Relaxed structures: Cmcm CrB(010) on F-43m AlSb(100)

9 cells of CrB(010) on 4 of AlSb(100), with [100] along [01-1]; the film is strained by +0.3% and +0.1% in the plane and +0.1% along its normal. The learned potential PET-MAD placed the film on the substrate, for up to three pairs of terminations. DFT then relaxed up to 6 Å on each side of the interface, with the rest of the substrate held and the rest of the film rigid, and the same atoms of each slab alone.

The strained slab of Cmcm CrB(010) alone (54 B and 54 Cr atoms), relaxed in r2SCAN+rVV10:
108
Lattice="0 8.7189 0 -8.7189 0 0 0 0 23.04" pbc="T T F"
Cr -7.831 0.794 6.621
Cr -4.924 0.794 6.621
Cr -2.018 0.794 6.621
Cr -7.831 3.7 6.621
Cr -4.924 3.7 6.621
Cr -2.018 3.7 6.621
Cr -7.831 6.606 6.621
Cr -4.924 6.606 6.621
Cr -2.018 6.606 6.621
B -6.377 2.247 7.035
B -3.471 2.247 7.035
B -0.565 2.247 7.036
B -6.377 5.153 7.035
B -3.471 5.153 7.036
B -0.565 5.153 7.036
B -6.377 8.059 7.035
B -3.471 8.059 7.035
B -0.565 8.059 7.036
B -7.83 2.247 8.108
B -4.924 2.247 8.108
B -2.018 2.247 8.108
B -7.83 5.153 8.108
B -4.924 5.153 8.108
B -2.018 5.153 8.108
B -7.83 8.059 8.108
B -4.924 8.059 8.108
B -2.018 8.059 8.108
Cr -6.377 0.794 8.778
Cr -3.471 0.794 8.778
Cr -0.565 0.794 8.778
Cr -6.377 3.7 8.778
Cr -3.471 3.7 8.778
Cr -0.565 3.7 8.778
Cr -6.377 6.606 8.778
Cr -3.471 6.606 8.778
Cr -0.565 6.606 8.778
Cr -7.83 2.247 10.378
Cr -4.924 2.247 10.378
Cr -2.018 2.247 10.378
Cr -7.83 5.153 10.378
Cr -4.924 5.153 10.378
Cr -2.018 5.153 10.378
Cr -7.83 8.059 10.378
Cr -4.924 8.059 10.378
Cr -2.018 8.059 10.378
B -6.378 0.794 11.013
B -3.471 0.794 11.013
B -0.565 0.794 11.013
B -6.378 3.7 11.013
B -3.471 3.7 11.013
B -0.565 3.7 11.013
B -6.378 6.606 11.013
B -3.471 6.606 11.013
B -0.565 6.606 11.013
B -7.831 0.794 12.03
B -4.924 0.794 12.03
B -2.018 0.794 12.03
B -7.831 3.7 12.03
B -4.924 3.7 12.03
B -2.018 3.7 12.03
B -7.831 6.606 12.03
B -4.924 6.606 12.03
B -2.018 6.606 12.03
Cr -6.377 2.247 12.651
Cr -3.47 2.247 12.651
Cr -0.564 2.247 12.651
Cr -6.377 5.154 12.651
Cr -3.47 5.154 12.651
Cr -0.564 5.154 12.651
Cr -6.377 8.06 12.651
Cr -3.47 8.06 12.651
Cr -0.564 8.06 12.651
Cr -7.83 0.796 14.254
Cr -4.923 0.796 14.254
Cr -2.017 0.796 14.254
Cr -7.83 3.702 14.254
Cr -4.923 3.702 14.254
Cr -2.017 3.702 14.254
Cr -7.83 6.608 14.254
Cr -4.923 6.608 14.254
Cr -2.017 6.608 14.254
B -6.378 2.247 14.899
B -3.471 2.247 14.899
B -0.565 2.247 14.899
B -6.378 5.153 14.899
B -3.471 5.153 14.899
B -0.565 5.153 14.899
B -6.378 8.059 14.899
B -3.471 8.059 14.899
B -0.565 8.059 14.899
B -7.83 2.244 15.984
B -4.924 2.244 15.984
B -2.018 2.244 15.984
B -7.83 5.151 15.984
B -4.924 5.151 15.984
B -2.018 5.151 15.984
B -7.83 8.057 15.984
B -4.924 8.057 15.984
B -2.018 8.057 15.984
Cr -6.379 0.792 16.413
Cr -3.472 0.792 16.413
Cr -0.566 0.792 16.413
Cr -6.379 3.698 16.413
Cr -3.472 3.698 16.413
Cr -0.566 3.698 16.413
Cr -6.379 6.604 16.413
Cr -3.472 6.604 16.413
Cr -0.566 6.604 16.413

The interface (32 Al, 54 B, 54 Cr and 32 Sb atoms), relaxed in r2SCAN+rVV10:
172
Lattice="0 8.7189 0 -8.7189 0 0 0 0 48" pbc="T T F"
Sb -6.259 0.012 7.291
Sb -2.444 0.012 7.285
Sb -6.804 4.372 7.285
Sb -1.899 4.371 7.291
Al -8.712 0.039 8.024
Al -4.352 4.399 8.024
Al -6.523 2.194 8.871
Al -2.176 2.189 8.872
Al -6.535 6.549 8.872
Al -2.163 6.553 8.871
Sb -8.709 2.143 10.463
Sb -4.35 2.217 10.469
Sb -4.349 6.503 10.463
Sb -8.709 6.577 10.469
Al -4.359 0 12.001
Al 0 0 12.001
Al -4.359 4.359 12.001
Al 0 4.359 12.001
Sb -6.539 0 13.543
Sb -2.18 0 13.543
Sb -6.539 4.359 13.543
Sb -2.18 4.359 13.543
Al -6.539 2.18 15.084
Al -2.18 2.18 15.084
Al -6.539 6.539 15.084
Al -2.18 6.539 15.084
Sb -4.359 2.18 16.625
Sb 0 2.18 16.625
Sb -4.359 6.539 16.625
Sb 0 6.539 16.625
Al -4.359 0 18.166
Al 0 0 18.166
Al -4.359 4.359 18.166
Al 0 4.359 18.166
Sb -6.539 0 19.708
Sb -2.18 0 19.708
Sb -6.539 4.359 19.708
Sb -2.18 4.359 19.708
Al -6.539 2.18 21.249
Al -2.18 2.18 21.249
Al -6.539 6.539 21.249
Al -2.18 6.539 21.249
Sb -4.359 2.18 22.79
Sb 0 2.18 22.79
Sb -4.359 6.539 22.79
Sb 0 6.539 22.79
Al -4.359 0 24.332
Al 0 0 24.332
Al -4.359 4.359 24.332
Al 0 4.359 24.332
Sb -6.507 0.05 25.79
Sb -2.22 0.061 25.804
Sb -6.529 4.293 25.9
Sb -2.186 4.295 25.965
Al -6.471 6.587 27.273
Al -2.191 6.621 27.345
Al -6.296 2.102 27.504
Al -2.393 2.064 27.62
Sb -8.666 1.692 28.69
Sb -8.655 6.989 28.704
Sb -4.464 4.203 29.013
Sb -4.376 7.301 28.976
Al -4.413 1.391 29.237
Al -1.338 4.328 29.323
Cr -0.027 8.671 30.85
Cr -5.846 2.852 30.893
Cr -2.945 2.854 30.881
Cr -5.81 5.772 30.905
Cr -2.969 5.771 30.903
Cr -2.97 8.659 30.942
Cr -0.039 2.876 30.972
Cr -0.041 5.755 30.963
Cr -5.821 8.656 30.952
B -7.289 1.385 31.454
B -4.399 1.403 31.505
B -1.498 1.382 31.459
B -7.298 4.322 31.467
B -4.392 4.304 31.545
B -1.495 4.318 31.528
B -7.29 7.219 31.453
B -1.494 7.231 31.462
B -4.396 7.217 31.579
B -5.856 1.403 32.494
B -2.938 1.402 32.488
B -0.035 1.393 32.471
B -5.858 4.308 32.487
B -2.942 4.308 32.502
B -0.025 4.316 32.534
B -5.861 7.214 32.511
B -2.931 7.219 32.51
B -0.033 7.228 32.472
Cr -4.398 2.849 33.144
Cr -1.494 2.849 33.146
Cr -1.494 5.771 33.147
Cr -7.311 8.67 33.14
Cr -1.481 8.673 33.141
Cr -7.3 2.855 33.152
Cr -7.296 5.764 33.151
Cr -4.399 5.755 33.156
Cr -4.399 8.679 33.16
Cr -5.848 1.401 34.764
Cr -2.942 1.401 34.764
Cr -0.035 1.404 34.752
Cr -5.853 4.309 34.758
Cr -2.937 4.31 34.766
Cr -0.036 4.308 34.768
Cr -5.847 7.22 34.768
Cr -2.943 7.22 34.769
Cr -0.036 7.215 34.757
B -7.302 2.857 35.391
B -4.395 2.857 35.391
B -1.489 2.857 35.391
B -7.302 5.763 35.391
B -4.395 5.763 35.391
B -1.489 5.763 35.391
B -7.302 8.669 35.391
B -4.395 8.669 35.391
B -1.489 8.669 35.391
B -5.848 2.857 36.409
B -2.942 2.857 36.409
B -0.036 2.857 36.409
B -5.848 5.763 36.409
B -2.942 5.763 36.409
B -0.036 5.763 36.409
B -5.848 8.669 36.409
B -2.942 8.669 36.409
B -0.036 8.669 36.409
Cr -7.301 1.404 37.029
Cr -4.394 1.404 37.029
Cr -1.488 1.404 37.029
Cr -7.301 4.31 37.029
Cr -4.394 4.31 37.029
Cr -1.488 4.31 37.029
Cr -7.301 7.216 37.029
Cr -4.394 7.216 37.029
Cr -1.488 7.216 37.029
Cr -5.848 2.859 38.633
Cr -2.941 2.859 38.633
Cr -0.035 2.859 38.633
Cr -5.848 5.765 38.633
Cr -2.941 5.765 38.633
Cr -0.035 5.765 38.633
Cr -5.848 8.671 38.633
Cr -2.941 8.671 38.633
Cr -0.035 8.671 38.633
B -7.302 1.403 39.277
B -4.395 1.403 39.277
B -1.489 1.403 39.277
B -7.302 4.31 39.277
B -4.395 4.31 39.277
B -1.489 4.31 39.277
B -7.302 7.216 39.277
B -4.395 7.216 39.277
B -1.489 7.216 39.277
B -5.848 1.401 40.362
B -2.942 1.401 40.362
B -0.035 1.401 40.362
B -5.848 4.307 40.362
B -2.942 4.307 40.362
B -0.035 4.307 40.362
B -5.848 7.214 40.362
B -2.942 7.214 40.362
B -0.035 7.214 40.362
Cr -7.303 2.855 40.792
Cr -4.396 2.855 40.792
Cr -1.49 2.855 40.792
Cr -7.303 5.761 40.792
Cr -4.396 5.761 40.792
Cr -1.49 5.761 40.792
Cr -7.303 8.667 40.792
Cr -4.396 8.667 40.792
Cr -1.49 8.667 40.792

The interface (32 Al, 54 B, 54 Cr and 32 Sb atoms), relaxed in r2SCAN+rVV10:
172
Lattice="0 8.7189 0 -8.7189 0 0 0 0 50.4" pbc="T T F"
Sb -2.275 0.003 7.406
Sb -6.635 4.363 7.406
Al -2.163 1.557 9.414
Al -6.527 2.814 9.42
Al -6.522 5.917 9.414
Al -2.167 7.173 9.42
Sb -8.706 2.181 10.816
Sb -4.342 2.196 10.809
Sb -4.346 6.54 10.816
Sb -8.702 6.556 10.809
Al -8.699 0.006 12.372
Al -4.381 0.01 12.36
Al -4.339 4.366 12.372
Al -0.022 4.369 12.36
Sb -6.539 0 13.9
Sb -2.18 0 13.9
Sb -6.539 4.359 13.9
Sb -2.18 4.359 13.9
Al -6.539 2.18 15.441
Al -2.18 2.18 15.441
Al -6.539 6.539 15.441
Al -2.18 6.539 15.441
Sb -4.359 2.18 16.983
Sb 0 2.18 16.983
Sb -4.359 6.539 16.983
Sb 0 6.539 16.983
Al -4.359 0 18.524
Al 0 0 18.524
Al -4.359 4.359 18.524
Al 0 4.359 18.524
Sb -6.539 0 20.065
Sb -2.18 0 20.065
Sb -6.539 4.359 20.065
Sb -2.18 4.359 20.065
Al -6.539 2.18 21.607
Al -2.18 2.18 21.607
Al -6.539 6.539 21.607
Al -2.18 6.539 21.607
Sb -4.359 2.18 23.148
Sb 0 2.18 23.148
Sb -4.359 6.539 23.148
Sb 0 6.539 23.148
Al -4.359 0 24.689
Al 0 0 24.689
Al -4.359 4.359 24.689
Al 0 4.359 24.689
Sb -6.539 0 26.231
Sb -2.18 0 26.231
Sb -6.539 4.359 26.231
Sb -2.18 4.359 26.231
Al -6.543 2.133 27.77
Al -2.183 2.211 27.757
Al -2.184 6.507 27.756
Al -6.543 6.585 27.769
Sb -4.35 2.195 29.324
Sb -0.018 2.195 29.325
Sb -4.35 6.519 29.323
Sb -0.018 6.518 29.323
Sb -2.187 4.358 30.93
Sb -6.546 8.718 30.945
Al -3.667 8.716 30.884
Al -0.706 8.715 30.884
Al -8.019 4.357 30.988
Al -5.074 4.357 30.988
B -2.188 8.717 32.541
B -8.039 8.717 32.708
B -5.055 8.717 32.708
B -8.012 2.876 32.795
B -5.082 2.876 32.795
B -2.188 2.859 32.774
B -8.012 5.839 32.795
B -5.082 5.839 32.795
B -2.188 5.856 32.774
Cr -6.547 4.357 33.07
Cr -6.547 1.462 33.22
Cr -3.627 1.453 33.243
Cr -0.748 1.453 33.243
Cr -3.656 4.357 33.164
Cr -0.719 4.358 33.164
Cr -6.547 7.253 33.22
Cr -3.628 7.262 33.243
Cr -0.748 7.262 33.243
Cr -2.188 8.717 34.82
Cr -7.998 2.913 34.896
Cr -5.097 2.913 34.896
Cr -2.188 2.91 34.892
Cr -7.998 5.802 34.896
Cr -5.097 5.802 34.896
Cr -2.188 5.805 34.892
Cr -7.992 8.717 34.863
Cr -5.103 8.717 34.863
B -6.547 1.461 35.473
B -3.644 1.456 35.476
B -0.732 1.456 35.476
B -6.547 4.357 35.476
B -3.645 4.357 35.477
B -0.731 4.357 35.477
B -6.547 7.253 35.473
B -3.644 7.258 35.476
B -0.732 7.258 35.476
B -8 1.449 36.496
B -5.095 1.449 36.496
B -2.188 1.446 36.489
B -8 4.357 36.506
B -5.095 4.357 36.506
B -2.188 4.357 36.501
B -8 7.265 36.496
B -5.095 7.265 36.496
B -2.188 7.268 36.489
Cr -6.547 2.906 37.135
Cr -3.641 2.901 37.132
Cr -0.735 2.901 37.132
Cr -6.547 5.809 37.135
Cr -3.641 5.814 37.132
Cr -0.735 5.814 37.132
Cr -6.547 8.717 37.124
Cr -3.636 8.717 37.117
Cr -0.74 8.717 37.117
Cr -8.001 1.451 38.754
Cr -5.094 1.451 38.754
Cr -2.188 1.451 38.754
Cr -8.001 4.357 38.754
Cr -5.094 4.357 38.754
Cr -2.188 4.357 38.754
Cr -8.001 7.264 38.754
Cr -5.094 7.264 38.754
Cr -2.188 7.264 38.754
B -6.548 2.904 39.37
B -3.642 2.904 39.37
B -0.735 2.904 39.37
B -6.548 5.81 39.37
B -3.642 5.81 39.37
B -0.735 5.81 39.37
B -6.548 8.716 39.37
B -3.642 8.716 39.37
B -0.735 8.716 39.37
B -8.001 2.903 40.428
B -5.095 2.903 40.428
B -2.188 2.903 40.428
B -8.001 5.809 40.428
B -5.095 5.809 40.428
B -2.188 5.809 40.428
B -8.001 8.716 40.428
B -5.095 8.716 40.428
B -2.188 8.716 40.428
Cr -6.547 1.449 40.978
Cr -3.641 1.449 40.978
Cr -0.735 1.449 40.978
Cr -6.547 4.356 40.978
Cr -3.641 4.356 40.978
Cr -0.735 4.356 40.978
Cr -6.547 7.262 40.978
Cr -3.641 7.262 40.978
Cr -0.735 7.262 40.978
Cr -7.998 2.904 42.704
Cr -5.092 2.904 42.704
Cr -2.186 2.904 42.704
Cr -7.998 5.81 42.704
Cr -5.092 5.81 42.704
Cr -2.186 5.81 42.704
Cr -7.998 8.717 42.704
Cr -5.092 8.717 42.704
Cr -2.186 8.717 42.704
B -6.545 1.451 43.053
B -3.639 1.451 43.053
B -0.733 1.451 43.053
B -6.545 4.357 43.053
B -3.639 4.357 43.053
B -0.733 4.357 43.053
B -6.545 7.264 43.053
B -3.639 7.264 43.053
B -0.733 7.264 43.053

The strained slab of Cmcm CrB(010) alone (54 B and 54 Cr atoms), relaxed in r2SCAN+rVV10:
108
Lattice="0 8.7189 0 -8.7189 0 0 0 0 24" pbc="T T F"
B -8.003 -0.001 6.82
B -5.096 -0.001 6.82
B -2.19 -0.001 6.82
B -8.003 2.905 6.82
B -5.096 2.905 6.82
B -2.19 2.905 6.82
B -8.003 5.812 6.82
B -5.096 5.812 6.82
B -2.19 5.812 6.82
Cr -6.549 4.359 7.25
Cr -6.549 1.452 7.25
Cr -3.643 1.452 7.25
Cr -0.737 1.452 7.25
Cr -3.643 4.359 7.25
Cr -0.737 4.359 7.25
Cr -6.549 7.265 7.25
Cr -3.643 7.265 7.25
Cr -0.737 7.265 7.25
Cr -8.003 2.905 8.932
Cr -5.097 2.905 8.932
Cr -2.19 2.905 8.932
Cr -8.003 5.812 8.932
Cr -5.097 5.811 8.932
Cr -2.19 5.812 8.932
Cr -8.003 8.718 8.932
Cr -5.097 8.718 8.932
Cr -2.19 8.718 8.932
B -6.55 1.452 9.53
B -3.643 1.452 9.531
B -0.737 1.452 9.531
B -6.55 4.358 9.53
B -3.643 4.358 9.53
B -0.737 4.358 9.53
B -6.55 7.265 9.531
B -3.643 7.265 9.53
B -0.737 7.265 9.53
B -8.003 1.452 10.554
B -5.097 1.452 10.554
B -2.19 1.452 10.554
B -8.003 4.358 10.554
B -5.097 4.358 10.554
B -2.19 4.358 10.554
B -8.003 7.265 10.554
B -5.097 7.265 10.554
B -2.19 7.265 10.554
Cr -6.55 2.905 11.178
Cr -3.643 2.905 11.178
Cr -0.737 2.905 11.178
Cr -6.55 5.812 11.178
Cr -3.643 5.811 11.178
Cr -0.737 5.812 11.178
Cr -6.55 8.718 11.178
Cr -3.643 8.718 11.178
Cr -0.737 8.718 11.178
Cr -8.003 1.452 12.809
Cr -5.096 1.452 12.809
Cr -2.19 1.452 12.809
Cr -8.003 4.359 12.809
Cr -5.096 4.359 12.809
Cr -2.19 4.359 12.809
Cr -8.003 7.265 12.809
Cr -5.096 7.265 12.809
Cr -2.19 7.265 12.809
B -6.55 2.905 13.425
B -3.644 2.905 13.425
B -0.738 2.905 13.425
B -6.55 5.811 13.425
B -3.644 5.811 13.425
B -0.738 5.811 13.425
B -6.55 8.718 13.425
B -3.644 8.718 13.425
B -0.738 8.718 13.425
B -8.003 2.904 14.483
B -5.097 2.904 14.483
B -2.191 2.904 14.483
B -8.003 5.81 14.483
B -5.097 5.81 14.483
B -2.191 5.81 14.483
B -8.003 8.717 14.483
B -5.097 8.717 14.483
B -2.191 8.717 14.483
Cr -6.55 1.451 15.033
Cr -3.643 1.451 15.033
Cr -0.737 1.451 15.033
Cr -6.55 4.357 15.033
Cr -3.643 4.357 15.033
Cr -0.737 4.357 15.033
Cr -6.55 7.263 15.033
Cr -3.643 7.263 15.033
Cr -0.737 7.263 15.033
Cr -8.001 2.905 16.759
Cr -5.094 2.905 16.759
Cr -2.188 2.905 16.759
Cr -8.001 5.812 16.759
Cr -5.094 5.812 16.759
Cr -2.188 5.812 16.759
Cr -8.001 8.718 16.759
Cr -5.094 8.718 16.759
Cr -2.188 8.718 16.759
B -6.547 1.452 17.108
B -3.641 1.452 17.108
B -0.735 1.452 17.108
B -6.547 4.359 17.108
B -3.641 4.359 17.108
B -0.735 4.359 17.108
B -6.547 7.265 17.108
B -3.641 7.265 17.108
B -0.735 7.265 17.108
